Relaxed structures from a DFT study of an adlayer of CH3CH(CH2)CH3 on Al-terminated θ-CuAl2(001)

They can include metastable forms and reference structures, such as a clean host or a free molecule. Learned potentials proposed many of the starting structures, and made any amorphous part.

A slab (Al64C24Cu24H54), relaxed in rev-vdW-DF2 with the first 48 atoms held:
166
Lattice="12.0884 0 0 0 12.0884 0 0 0 27.5" pbc="T T F"
Al 3.979 0.957 6
Al 10.023 0.957 6
Al 0.957 2.065 6
Al 7.001 2.065 6
Al 5.088 3.979 6
Al 11.132 3.979 6
Al 2.065 5.088 6
Al 8.11 5.088 6
Al 3.979 7.001 6
Al 10.023 7.001 6
Al 0.957 8.11 6
Al 7.001 8.11 6
Al 5.088 10.023 6
Al 11.132 10.023 6
Al 2.065 11.132 6
Al 8.11 11.132 6
Cu 0 0 7.218
Cu 6.044 0 7.218
Cu 3.022 3.022 7.218
Cu 9.066 3.022 7.218
Cu 0 6.044 7.218
Cu 6.044 6.044 7.218
Cu 3.022 9.066 7.218
Cu 9.066 9.066 7.218
Al 2.065 0.957 8.435
Al 8.11 0.957 8.435
Al 5.088 2.065 8.435
Al 11.132 2.065 8.435
Al 0.957 3.979 8.435
Al 7.001 3.979 8.435
Al 3.979 5.088 8.435
Al 10.023 5.088 8.435
Al 2.065 7.001 8.435
Al 8.11 7.001 8.435
Al 5.088 8.11 8.435
Al 11.132 8.11 8.435
Al 0.957 10.023 8.435
Al 7.001 10.023 8.435
Al 3.979 11.132 8.435
Al 10.023 11.132 8.435
Cu 0 0 9.653
Cu 6.044 0 9.653
Cu 3.022 3.022 9.653
Cu 9.066 3.022 9.653
Cu 0 6.044 9.653
Cu 6.044 6.044 9.653
Cu 3.022 9.066 9.653
Cu 9.066 9.066 9.653
Al 11.159 3.968 10.75
Al 11.159 10.012 10.75
Al 10.011 0.943 10.837
Al 0.958 2.1 10.763
Al 6.972 2.088 10.832
Al 5.127 3.954 10.811
Al 8.075 5.062 10.844
Al 10.011 6.987 10.836
Al 0.958 8.145 10.763
Al 6.972 8.133 10.831
Al 5.127 9.998 10.811
Al 8.075 11.106 10.843
Al 4.008 0.972 10.855
Al 2.058 5.069 10.882
Al 4.008 7.016 10.855
Al 2.058 11.113 10.882
Cu 0.009 0.018 12.103
Cu 9.059 3.032 12.121
Cu 0.009 6.062 12.103
Cu 9.06 9.076 12.121
Cu 6.053 0.006 12.161
Cu 3.037 3.012 12.171
Cu 6.053 6.05 12.161
Cu 3.037 9.056 12.171
Al 8.218 0.944 13.034
Al 11.351 2.292 12.982
Al 3.926 5.082 13.012
Al 8.218 6.988 13.033
Al 11.351 8.336 12.982
Al 3.926 11.126 13.012
Al 2.024 0.951 13.069
Al 10.113 5.087 13.087
Al 2.024 6.995 13.07
Al 10.113 11.131 13.087
Al 7.471 4.381 13.512
Al 7.471 10.425 13.513
Al 4.636 1.628 13.594
Al 1.082 4.223 13.553
Al 4.635 7.671 13.595
Al 1.082 10.267 13.553
H 11.753 0.599 15.392
H 9.186 2.346 15.445
H 11.752 6.642 15.392
H 9.191 8.392 15.443
C 7.166 4.301 15.484
C 1.299 4.384 15.546
C 7.165 10.343 15.484
C 1.298 10.428 15.546
H 4.913 0.208 15.565
C 4.911 1.315 15.573
H 4.912 6.251 15.566
C 4.91 7.357 15.574
H 6.41 3.539 15.722
H 6.683 5.272 15.688
H 6.409 9.581 15.72
H 6.682 11.314 15.688
H 1.651 3.371 15.815
H 2.113 5.076 15.824
H 1.649 9.415 15.816
H 2.112 11.119 15.825
H 5.932 1.599 15.886
H 11.26 4.217 15.892
H 5.93 7.642 15.888
H 11.258 10.261 15.889
H 9.198 4.783 16.038
H 9.195 10.826 16.043
H 4.129 3.916 16.142
H 4.126 9.959 16.14
H 2.869 1.704 16.155
H 2.867 7.745 16.157
C 11.859 0.173 16.405
C 8.884 2.695 16.448
C 8.379 4.138 16.414
C 0.043 4.714 16.366
C 11.86 6.218 16.405
C 8.885 8.737 16.446
C 8.377 10.179 16.416
C 0.041 10.757 16.365
C 3.879 1.79 16.605
C 3.878 7.833 16.607
H 8.094 2.017 16.815
H 8.094 8.056 16.808
H 0.609 0.697 16.898
H 0.61 6.743 16.896
H 10.939 0.405 16.965
C 4.102 3.242 17.014
H 10.94 6.449 16.965
C 4.1 9.287 17.013
H 9.754 2.587 17.114
H 9.752 8.627 17.115
H 5.061 3.347 17.546
H 5.059 9.392 17.545
H 3.671 5.897 17.608
H 3.668 11.941 17.603
H 3.304 3.591 17.685
H 3.301 9.635 17.684
H 0.306 3.077 17.796
C 0.157 4.168 17.796
C 8.042 4.617 17.833
H 7.705 5.665 17.83
H 0.3 9.118 17.793
C 0.153 10.21 17.794
C 8.037 10.652 17.836
H 7.696 11.7 17.835
C 3.897 0.898 17.854
C 3.898 6.943 17.856
H 4.893 0.92 18.328
H 7.233 4.006 18.268
H 1.017 4.627 18.312
H 4.895 6.968 18.329
H 7.229 10.037 18.267
H 1.013 10.667 18.312
H 11.342 4.391 18.387
H 11.338 10.433 18.385
H 8.916 4.54 18.5
H 8.91 10.576 18.504
H 3.16 1.242 18.598
H 3.162 7.287 18.601

A slab (Al64C24Cu24H54), relaxed in rev-vdW-DF2 with the first 48 atoms held:
166
Lattice="12.0884 0 0 0 12.0884 0 0 0 27.5" pbc="T T F"
Al 3.979 0.957 6
Al 10.023 0.957 6
Al 0.957 2.065 6
Al 7.001 2.065 6
Al 5.088 3.979 6
Al 11.132 3.979 6
Al 2.065 5.088 6
Al 8.11 5.088 6
Al 3.979 7.001 6
Al 10.023 7.001 6
Al 0.957 8.11 6
Al 7.001 8.11 6
Al 5.088 10.023 6
Al 11.132 10.023 6
Al 2.065 11.132 6
Al 8.11 11.132 6
Cu 0 0 7.218
Cu 6.044 0 7.218
Cu 3.022 3.022 7.218
Cu 9.066 3.022 7.218
Cu 0 6.044 7.218
Cu 6.044 6.044 7.218
Cu 3.022 9.066 7.218
Cu 9.066 9.066 7.218
Al 2.065 0.957 8.435
Al 8.11 0.957 8.435
Al 5.088 2.065 8.435
Al 11.132 2.065 8.435
Al 0.957 3.979 8.435
Al 7.001 3.979 8.435
Al 3.979 5.088 8.435
Al 10.023 5.088 8.435
Al 2.065 7.001 8.435
Al 8.11 7.001 8.435
Al 5.088 8.11 8.435
Al 11.132 8.11 8.435
Al 0.957 10.023 8.435
Al 7.001 10.023 8.435
Al 3.979 11.132 8.435
Al 10.023 11.132 8.435
Cu 0 0 9.653
Cu 6.044 0 9.653
Cu 3.022 3.022 9.653
Cu 9.066 3.022 9.653
Cu 0 6.044 9.653
Cu 6.044 6.044 9.653
Cu 3.022 9.066 9.653
Cu 9.066 9.066 9.653
Al 4.014 0.98 10.849
Al 10.02 0.951 10.834
Al 0.95 2.106 10.764
Al 6.971 2.091 10.826
Al 5.125 3.955 10.822
Al 11.153 3.972 10.759
Al 8.078 5.069 10.85
Al 4.014 7.024 10.849
Al 10.02 6.996 10.834
Al 6.971 8.134 10.827
Al 0.95 8.151 10.764
Al 5.125 9.999 10.822
Al 11.152 10.016 10.759
Al 8.078 11.113 10.85
Al 2.066 5.077 10.878
Al 2.066 11.122 10.878
Cu 0.026 0.007 12.11
Cu 3.032 3.025 12.14
Cu 9.055 3.056 12.13
Cu 0.026 6.051 12.109
Cu 3.032 9.069 12.14
Cu 9.054 9.1 12.13
Cu 6.067 0 12.173
Cu 6.068 6.043 12.173
Al 8.236 0.964 13.018
Al 11.333 2.278 12.998
Al 3.925 5.096 13.021
Al 8.235 7.008 13.019
Al 11.333 8.322 12.998
Al 3.925 11.14 13.021
Al 2.02 0.972 13.072
Al 10.127 5.106 13.09
Al 2.02 7.016 13.071
Al 10.127 11.15 13.091
Al 4.631 1.611 13.547
Al 4.631 7.656 13.547
Al 1.112 4.18 13.553
Al 7.5 4.421 13.564
Al 1.112 10.224 13.551
Al 7.501 10.467 13.566
H 11.812 0.377 15.463
C 4.86 2.094 15.478
H 8.951 2.242 15.468
H 4.673 3.183 15.501
C 1.44 4.223 15.54
H 11.8 6.413 15.46
C 4.859 8.14 15.477
H 8.965 8.305 15.473
H 4.67 9.229 15.499
C 1.437 10.263 15.538
C 7.358 4.551 15.563
C 7.353 10.602 15.564
H 1.798 3.193 15.731
H 7.14 5.629 15.686
H 1.79 9.231 15.729
H 7.13 11.679 15.684
H 5.917 1.958 15.77
H 2.276 4.891 15.803
H 5.917 8.007 15.77
H 2.275 10.927 15.805
H 9.478 4.654 15.947
H 4.498 5.421 15.946
H 4.49 11.465 15.947
H 6.476 4.025 15.954
H 11.446 3.982 16.041
H 11.439 10.034 16.03
H 6.471 10.073 15.953
H 9.47 10.719 15.96
H 2.924 1.348 16.12
H 2.926 7.388 16.118
C 8.585 4.188 16.41
C 0.237 4.523 16.445
C 8.578 10.245 16.416
C 0.232 10.566 16.441
C 3.955 1.417 16.525
C 8.819 2.678 16.474
C 12.001 6.018 16.471
C 3.956 7.461 16.524
C 8.822 8.737 16.479
C 12.006 12.063 16.473
C 4.436 6.051 16.849
C 4.43 0.006 16.85
H 0.773 0.535 16.892
H 7.958 2.175 16.949
H 0.766 6.586 16.883
H 7.961 8.227 16.945
H 11.124 0.193 17.097
H 9.718 2.432 17.062
H 11.121 6.234 17.098
H 9.718 8.496 17.074
H 5.437 0.033 17.298
H 5.444 6.082 17.296
H 3.512 3.259 17.619
H 3.764 5.555 17.565
H 3.506 9.301 17.616
H 3.755 11.6 17.565
C 3.899 2.249 17.812
C 8.448 4.761 17.826
H 8.346 5.857 17.804
C 3.896 8.293 17.811
C 8.428 10.815 17.834
H 8.317 11.91 17.814
H 0.659 2.926 17.882
C 0.469 4.01 17.873
H 0.637 8.959 17.87
C 0.454 10.044 17.866
H 4.909 2.348 18.245
H 4.905 8.395 18.245
H 7.552 4.348 18.321
H 1.343 4.509 18.325
H 7.534 10.393 18.323
H 1.329 10.535 18.325
H 9.322 4.512 18.449
H 11.687 4.211 18.519
H 11.67 10.247 18.509
H 9.301 10.571 18.461
H 3.252 1.774 18.568
H 3.25 7.815 18.566

A slab (Al64C24Cu24H54), relaxed in rev-vdW-DF2 with the first 48 atoms held:
166
Lattice="12.0884 0 0 0 12.0884 0 0 0 27.5" pbc="T T F"
Al 3.979 0.957 6
Al 10.023 0.957 6
Al 0.957 2.065 6
Al 7.001 2.065 6
Al 5.088 3.979 6
Al 11.132 3.979 6
Al 2.065 5.088 6
Al 8.11 5.088 6
Al 3.979 7.001 6
Al 10.023 7.001 6
Al 0.957 8.11 6
Al 7.001 8.11 6
Al 5.088 10.023 6
Al 11.132 10.023 6
Al 2.065 11.132 6
Al 8.11 11.132 6
Cu 0 0 7.218
Cu 6.044 0 7.218
Cu 3.022 3.022 7.218
Cu 9.066 3.022 7.218
Cu 0 6.044 7.218
Cu 6.044 6.044 7.218
Cu 3.022 9.066 7.218
Cu 9.066 9.066 7.218
Al 2.065 0.957 8.435
Al 8.11 0.957 8.435
Al 5.088 2.065 8.435
Al 11.132 2.065 8.435
Al 0.957 3.979 8.435
Al 7.001 3.979 8.435
Al 3.979 5.088 8.435
Al 10.023 5.088 8.435
Al 2.065 7.001 8.435
Al 8.11 7.001 8.435
Al 5.088 8.11 8.435
Al 11.132 8.11 8.435
Al 0.957 10.023 8.435
Al 7.001 10.023 8.435
Al 3.979 11.132 8.435
Al 10.023 11.132 8.435
Cu 0 0 9.653
Cu 6.044 0 9.653
Cu 3.022 3.022 9.653
Cu 9.066 3.022 9.653
Cu 0 6.044 9.653
Cu 6.044 6.044 9.653
Cu 3.022 9.066 9.653
Cu 9.066 9.066 9.653
Al 11.159 3.968 10.75
Al 11.159 10.012 10.75
Al 10.011 0.942 10.836
Al 0.958 2.1 10.764
Al 6.972 2.088 10.831
Al 5.127 3.953 10.81
Al 8.075 5.061 10.843
Al 10.011 6.986 10.836
Al 0.958 8.144 10.764
Al 6.972 8.132 10.832
Al 5.127 9.998 10.81
Al 8.075 11.105 10.843
Al 4.008 0.971 10.855
Al 2.058 5.068 10.882
Al 4.008 7.016 10.855
Al 2.058 11.112 10.882
Cu 0.009 0.017 12.103
Cu 9.059 3.03 12.121
Cu 0.009 6.061 12.103
Cu 9.059 9.075 12.121
Cu 6.053 0.005 12.161
Cu 3.037 3.011 12.171
Cu 6.053 6.049 12.16
Cu 3.037 9.055 12.171
Al 8.218 0.942 13.033
Al 11.35 2.291 12.982
Al 3.926 5.08 13.012
Al 8.218 6.987 13.034
Al 11.35 8.335 12.982
Al 3.926 11.125 13.012
Al 2.024 0.95 13.07
Al 10.113 5.086 13.087
Al 2.024 6.994 13.07
Al 10.113 11.13 13.088
Al 7.47 4.38 13.512
Al 7.47 10.424 13.513
Al 4.635 1.626 13.594
Al 1.082 4.221 13.552
Al 4.635 7.671 13.593
Al 1.082 10.266 13.553
H 11.742 0.586 15.394
H 9.177 2.33 15.44
H 11.739 6.627 15.392
H 9.181 8.379 15.442
C 7.166 4.295 15.484
C 1.3 4.379 15.545
C 7.167 10.341 15.485
C 1.301 10.425 15.545
H 4.913 0.204 15.564
C 4.91 1.31 15.573
H 4.914 6.248 15.564
C 4.911 7.355 15.572
H 6.407 3.536 15.72
H 6.688 5.268 15.691
H 6.409 9.582 15.723
H 6.688 11.314 15.69
H 1.658 3.368 15.811
H 2.111 5.074 15.823
H 1.658 9.413 15.812
H 2.113 11.119 15.823
H 5.931 1.596 15.886
H 11.263 4.199 15.893
H 5.931 7.64 15.886
H 11.264 10.246 15.895
H 9.201 4.765 16.038
H 9.202 10.816 16.036
H 4.126 3.91 16.144
H 4.128 9.955 16.144
H 2.868 1.698 16.157
H 2.868 7.743 16.154
C 11.855 0.163 16.407
C 8.878 2.679 16.444
C 8.379 4.123 16.413
C 0.044 4.701 16.366
C 11.851 6.204 16.405
C 8.882 8.729 16.445
C 8.381 10.173 16.413
C 0.046 10.748 16.368
C 3.879 1.784 16.607
C 3.878 7.829 16.605
H 8.085 2.003 16.811
H 8.09 8.053 16.814
H 0.604 0.692 16.895
H 0.599 6.734 16.894
H 10.936 0.39 16.971
C 4.101 3.236 17.015
H 10.932 6.43 16.968
C 4.102 9.281 17.015
H 9.748 2.565 17.108
H 9.753 8.618 17.109
H 5.061 3.341 17.547
H 5.061 9.384 17.547
H 3.667 5.89 17.601
H 3.671 11.934 17.604
H 3.303 3.584 17.688
H 3.303 9.629 17.687
H 0.318 3.065 17.795
C 0.162 4.155 17.796
C 8.045 4.6 17.834
H 7.714 5.65 17.833
H 0.319 9.112 17.797
C 0.165 10.202 17.797
C 8.048 10.652 17.833
H 7.714 11.701 17.831
C 3.898 0.891 17.854
C 3.895 6.935 17.852
H 4.895 0.915 18.328
H 7.234 3.992 18.267
H 1.02 4.62 18.312
H 4.891 6.957 18.327
H 7.237 10.043 18.268
H 1.024 10.666 18.312
H 11.347 4.373 18.388
H 11.35 10.421 18.39
H 8.919 4.517 18.5
H 8.922 10.571 18.499
H 3.161 1.234 18.599
H 3.157 7.278 18.596

A slab (Al64C24Cu24H54), relaxed in rev-vdW-DF2 with the first 48 atoms held:
166
Lattice="12.0884 0 0 0 12.0884 0 0 0 27.5" pbc="T T F"
Al 3.979 0.957 6
Al 10.023 0.957 6
Al 0.957 2.065 6
Al 7.001 2.065 6
Al 5.088 3.979 6
Al 11.132 3.979 6
Al 2.065 5.088 6
Al 8.11 5.088 6
Al 3.979 7.001 6
Al 10.023 7.001 6
Al 0.957 8.11 6
Al 7.001 8.11 6
Al 5.088 10.023 6
Al 11.132 10.023 6
Al 2.065 11.132 6
Al 8.11 11.132 6
Cu 0 0 7.218
Cu 6.044 0 7.218
Cu 3.022 3.022 7.218
Cu 9.066 3.022 7.218
Cu 0 6.044 7.218
Cu 6.044 6.044 7.218
Cu 3.022 9.066 7.218
Cu 9.066 9.066 7.218
Al 2.065 0.957 8.435
Al 8.11 0.957 8.435
Al 5.088 2.065 8.435
Al 11.132 2.065 8.435
Al 0.957 3.979 8.435
Al 7.001 3.979 8.435
Al 3.979 5.088 8.435
Al 10.023 5.088 8.435
Al 2.065 7.001 8.435
Al 8.11 7.001 8.435
Al 5.088 8.11 8.435
Al 11.132 8.11 8.435
Al 0.957 10.023 8.435
Al 7.001 10.023 8.435
Al 3.979 11.132 8.435
Al 10.023 11.132 8.435
Cu 0 0 9.653
Cu 6.044 0 9.653
Cu 3.022 3.022 9.653
Cu 9.066 3.022 9.653
Cu 0 6.044 9.653
Cu 6.044 6.044 9.653
Cu 3.022 9.066 9.653
Cu 9.066 9.066 9.653
Al 11.157 3.969 10.75
Al 11.158 10.013 10.75
Al 10.009 0.942 10.837
Al 0.956 2.1 10.763
Al 6.971 2.088 10.832
Al 5.126 3.954 10.811
Al 8.073 5.062 10.844
Al 10.009 6.986 10.836
Al 0.957 8.145 10.762
Al 6.97 8.133 10.831
Al 5.126 9.999 10.812
Al 8.074 11.106 10.843
Al 4.006 0.971 10.854
Al 2.057 5.069 10.881
Al 4.007 7.016 10.855
Al 2.057 11.112 10.882
Cu 0.006 0.018 12.103
Cu 9.058 3.031 12.121
Cu 0.006 6.063 12.102
Cu 9.058 9.075 12.12
Cu 6.05 0.008 12.16
Cu 3.034 3.012 12.171
Cu 6.05 6.052 12.161
Cu 3.035 9.056 12.173
Al 8.215 0.944 13.037
Al 11.35 2.293 12.981
Al 3.923 5.08 13.011
Al 8.217 6.987 13.033
Al 11.349 8.337 12.979
Al 3.923 11.127 13.012
Al 2.022 0.951 13.069
Al 10.111 5.085 13.088
Al 2.021 6.995 13.068
Al 10.109 11.131 13.087
Al 7.467 4.38 13.511
Al 7.466 10.423 13.507
Al 4.635 1.63 13.592
Al 1.079 4.226 13.555
Al 4.63 7.667 13.599
Al 1.08 10.269 13.554
H 11.746 0.612 15.379
H 11.766 6.674 15.385
H 9.189 8.394 15.442
H 9.195 2.379 15.458
C 7.152 4.31 15.481
C 1.286 4.397 15.549
C 7.143 10.325 15.474
C 1.278 10.433 15.549
H 4.901 0.213 15.569
C 4.899 1.319 15.573
H 4.875 6.243 15.575
C 4.885 7.349 15.581
H 6.398 3.546 15.721
H 6.663 5.281 15.674
H 6.396 9.55 15.698
H 6.644 11.287 15.681
H 1.63 3.384 15.826
H 2.103 5.085 15.826
H 1.624 9.421 15.824
H 2.092 11.123 15.832
H 5.917 1.604 15.895
H 11.242 4.252 15.877
H 5.904 7.624 15.906
H 11.235 10.277 15.874
H 9.165 10.825 16.049
H 2.852 1.719 16.133
H 4.119 3.924 16.142
H 9.175 4.813 16.051
H 2.84 7.756 16.143
H 4.112 9.959 16.131
C 11.839 0.187 16.393
C 8.359 4.16 16.421
C 0.027 4.739 16.359
C 11.859 6.246 16.398
C 8.869 8.732 16.444
C 8.349 10.17 16.414
C 0.017 10.769 16.357
C 8.879 2.723 16.458
C 3.858 1.797 16.596
C 3.847 7.837 16.602
H 8.091 2.035 16.816
H 8.081 8.043 16.794
H 10.913 0.422 16.942
H 0.586 0.708 16.895
H 10.935 6.485 16.949
H 0.608 6.761 16.9
C 4.085 3.247 17.011
C 4.078 9.289 17.005
H 9.742 2.622 17.134
H 9.73 8.627 17.121
H 5.042 3.345 17.548
H 5.037 9.389 17.54
H 3.613 5.906 17.608
H 3.626 11.947 17.585
H 3.284 3.597 17.678
H 3.28 9.645 17.673
C 3.855 0.902 17.841
H 0.26 3.098 17.789
C 0.124 4.191 17.789
C 8.005 4.636 17.837
H 7.656 5.68 17.83
H 0.256 9.132 17.79
C 0.115 10.224 17.788
C 7.995 10.637 17.833
H 7.645 11.681 17.832
C 3.846 6.95 17.855
H 4.844 0.919 18.33
H 7.201 4.016 18.266
H 0.985 4.64 18.312
H 4.838 6.968 18.339
H 7.191 10.013 18.258
H 0.973 10.678 18.311
H 11.307 4.424 18.373
H 11.296 10.454 18.371
H 8.875 4.571 18.511
H 8.865 10.568 18.506
H 3.108 1.246 18.576
H 3.105 7.303 18.59

A slab (Al64C28Cu24H63), relaxed in rev-vdW-DF2 with the first 48 atoms held:
179
Lattice="12.0884 0 0 0 12.0884 0 0 0 27.5" pbc="T T F"
Al 3.979 0.957 6
Al 10.023 0.957 6
Al 0.957 2.065 6
Al 7.001 2.065 6
Al 5.088 3.979 6
Al 11.132 3.979 6
Al 2.065 5.088 6
Al 8.11 5.088 6
Al 3.979 7.001 6
Al 10.023 7.001 6
Al 0.957 8.11 6
Al 7.001 8.11 6
Al 5.088 10.023 6
Al 11.132 10.023 6
Al 2.065 11.132 6
Al 8.11 11.132 6
Cu 0 0 7.218
Cu 6.044 0 7.218
Cu 3.022 3.022 7.218
Cu 9.066 3.022 7.218
Cu 0 6.044 7.218
Cu 6.044 6.044 7.218
Cu 3.022 9.066 7.218
Cu 9.066 9.066 7.218
Al 2.065 0.957 8.435
Al 8.11 0.957 8.435
Al 5.088 2.065 8.435
Al 11.132 2.065 8.435
Al 0.957 3.979 8.435
Al 7.001 3.979 8.435
Al 3.979 5.088 8.435
Al 10.023 5.088 8.435
Al 2.065 7.001 8.435
Al 8.11 7.001 8.435
Al 5.088 8.11 8.435
Al 11.132 8.11 8.435
Al 0.957 10.023 8.435
Al 7.001 10.023 8.435
Al 3.979 11.132 8.435
Al 10.023 11.132 8.435
Cu 0 0 9.653
Cu 6.044 0 9.653
Cu 3.022 3.022 9.653
Cu 9.066 3.022 9.653
Cu 0 6.044 9.653
Cu 6.044 6.044 9.653
Cu 3.022 9.066 9.653
Cu 9.066 9.066 9.653
Al 0.95 2.107 10.725
Al 11.147 3.973 10.744
Al 0.938 8.167 10.733
Al 11.142 10.04 10.74
Al 5.153 3.93 10.819
Al 2.063 5.075 10.848
Al 9.977 6.966 10.793
Al 6.953 8.156 10.804
Al 5.108 10.021 10.839
Al 8.075 11.129 10.841
Al 4.019 0.97 10.86
Al 9.966 0.962 10.874
Al 8.02 5.026 10.894
Al 4.014 7.038 10.873
Al 2.052 11.119 10.884
Al 7.014 2.032 10.968
Cu 12.083 0.039 12.086
Cu 12.081 6.062 12.073
Cu 9.084 9.081 12.052
Cu 3.019 3.018 12.155
Cu 9.017 3.038 12.197
Cu 6.031 6.1 12.21
Cu 2.998 9.071 12.195
Cu 6.077 12.082 12.22
Al 11.38 2.321 12.914
Al 11.337 8.33 12.918
Al 3.905 5.078 13.003
Al 10.085 5.15 13.039
Al 2 6.978 13.009
Al 8.203 7.078 13.01
Al 3.885 11.148 13.037
Al 10.074 11.174 13.036
Al 1.975 0.99 13.083
Al 8.173 1.038 13.459
Al 7.525 10.38 13.474
Al 4.593 1.645 13.58
Al 1.119 4.278 13.563
Al 0.984 10.297 13.566
Al 7.543 4.586 13.71
Al 4.533 7.658 13.687
H 10.726 2.181 15.219
H 0.755 7.187 15.219
H 10.004 9.132 15.166
H 6.705 8.859 15.339
C 7.182 9.853 15.368
C 7.996 1.135 15.457
H 11.723 4.23 15.521
C 0.736 4.341 15.542
C 4.787 1.54 15.576
H 7.401 2.035 15.632
H 5.906 4.737 15.579
C 1.206 10.412 15.56
H 7.344 0.296 15.743
H 4.988 0.458 15.705
H 0.461 0.985 15.741
C 6.999 4.604 15.658
C 4.621 7.388 15.702
H 6.394 10.538 15.723
H 9.45 3.274 15.773
H 3.639 4.053 15.828
H 4.381 6.31 15.762
H 8.965 7.823 15.755
H 1.322 9.346 15.81
H 2.173 10.884 15.788
H 5.708 2.042 15.892
H 1.107 3.375 15.93
H 4.174 10.141 15.881
H 11.378 6.635 16.045
H 5.663 7.473 16.043
C 9.406 8.795 16.027
H 11.224 10.935 15.986
H 2.69 1.745 16.101
C 10.06 2.413 16.071
H 7.135 3.609 16.108
H 9.639 5.484 16.087
H 7.385 6.648 16.233
C 0.375 6.77 16.169
H 2.68 8.125 16.24
H 9.809 0.307 16.295
C 9.189 1.213 16.406
C 8.328 9.809 16.395
H 8.808 10.799 16.426
C 3.679 1.985 16.531
C 1.06 5.461 16.533
H 2.147 5.643 16.527
C 0.131 11.034 16.465
C 0.424 0.423 16.689
C 7.534 5.641 16.664
C 3.698 8.148 16.661
C 3.758 3.486 16.768
C 4.112 9.604 16.843
H 10.71 2.719 16.903
H 0.537 7.53 16.948
H 10.098 8.626 16.864
C 9.014 5.491 16.994
H 1.399 0.523 17.184
H 4.736 3.742 17.199
H 11.763 0.894 17.339
H 5.097 9.66 17.325
H 2.984 3.823 17.469
H 9.198 4.553 17.538
H 3.391 10.134 17.482
H 9.355 6.32 17.634
H 3.738 0.171 17.761
H 5.668 5.71 17.817
H 11.942 9.274 17.754
C 7.796 9.523 17.807
C 0.062 10.349 17.837
C 3.816 1.261 17.877
C 8.71 1.275 17.864
H 7.298 8.54 17.851
H 8.117 2.19 18.037
H 11.633 4.953 18.013
C 0.64 5.06 17.957
C 6.742 5.561 17.976
H 3.406 6.426 18.006
H 8.069 0.415 18.111
C 3.633 7.5 18.054
H 7.066 10.284 18.124
H 4.803 1.48 18.32
H 1.08 4.097 18.258
H 6.883 4.569 18.439
H 1.022 10.465 18.368
H 8.619 9.518 18.542
H 11.363 10.8 18.465
H 9.558 1.286 18.569
H 3.045 1.589 18.594
H 4.593 7.62 18.581
H 0.941 5.821 18.695
H 7.091 6.317 18.699
H 2.855 7.985 18.667
